Relaxed surfaces of TbCu2Al3 (P6/mmm)

Miller indices refer to the conventional cell with roughly a = 5.3 Å, c = 4.0 Å. A slab's termination, or an adsorbate's site, needn't be the most stable one. Unless it was free, the lattice is the bulk crystal's, which may come from another functional.

A (0001) slab (6 Al, 4 Cu and 2 Tb atoms), relaxed in RPBE with the first 6 atoms held:
12
Lattice="5.397 0 0 -2.6985 4.6739 0 0 0 21.535" pbc="T T F"
Cu 2.698 1.558 6.448
Cu 0 3.116 6.448
Tb 0 0 6.605
Al 2.698 0 8.492
Al -1.349 2.337 8.492
Al 1.349 2.337 8.492
Cu 2.698 1.558 10.546
Cu 0 3.116 10.546
Tb 0 0 10.613
Al 2.698 0 12.663
Al -1.349 2.337 12.663
Al 1.349 2.337 12.663

A (0001) slab with H added as an adsorbate (6 Al, 4 Cu, 1 H and 2 Tb atoms), relaxed in RPBE with the first 6 atoms held:
13
Lattice="5.397 0 0 -2.6985 4.6739 0 0 0 21.535" pbc="T T F"
Al 2.698 0 6.379
Al -1.349 2.337 6.379
Al 1.349 2.337 6.379
Tb 0 0 8.492
Cu 2.698 1.558 8.492
Cu 0 3.116 8.492
Al 1.344 2.328 10.504
Al 2.691 0 10.614
Al -1.346 2.33 10.614
Tb 2.674 4.632 12.477
Cu 2.657 1.601 12.655
Cu 0.058 3.101 12.655
H 1.526 2.643 13.527

A (0001) slab with H added as an adsorbate (6 Al, 4 Cu, 1 H and 2 Tb atoms), relaxed in RPBE with the first 6 atoms held:
13
Lattice="5.397 0 0 -2.6985 4.6739 0 0 0 21.535" pbc="T T F"
Al 2.698 0 6.379
Al -1.349 2.337 6.379
Al 1.349 2.337 6.379
Tb 0 0 8.492
Cu 2.698 1.558 8.492
Cu 0 3.116 8.492
Al -1.349 2.337 10.506
Al 2.698 0 10.614
Al 1.349 2.337 10.614
Tb 0 0 12.497
Cu 2.738 1.581 12.656
Cu -0.039 3.093 12.656
H -1.349 2.337 13.549

A (0001) slab with H added as an adsorbate (6 Al, 4 Cu, 1 H and 2 Tb atoms), relaxed in RPBE with the first 6 atoms held:
13
Lattice="5.397 0 0 -2.6985 4.6739 0 0 0 21.535" pbc="T T F"
Al 2.698 0 6.379
Al -1.349 2.337 6.379
Al 1.349 2.337 6.379
Tb 0 0 8.492
Cu 2.698 1.558 8.492
Cu 0 3.116 8.492
Al -1.339 2.343 10.598
Al 1.333 2.326 10.556
Al -0.017 4.665 10.556
Tb 2.626 4.632 12.5
Cu 2.724 1.573 12.58
Cu 0.032 3.135 12.649
H 0.959 3.67 13.847

A (0001) slab with H added as an adsorbate (6 Al, 4 Cu, 1 H and 2 Tb atoms), relaxed in RPBE with the first 6 atoms held:
13
Lattice="5.397 0 0 -2.6985 4.6739 0 0 0 21.535" pbc="T T F"
Al 2.698 0 6.379
Al -1.349 2.337 6.379
Al 1.349 2.337 6.379
Tb 0 0 8.492
Cu 2.698 1.558 8.492
Cu 0 3.116 8.492
Al -1.335 2.345 10.57
Al 1.335 2.345 10.57
Al 0 4.658 10.57
Tb 0 0 12.517
Cu 2.698 1.558 12.545
Cu 0 3.116 12.654
H 0 3.116 14.193
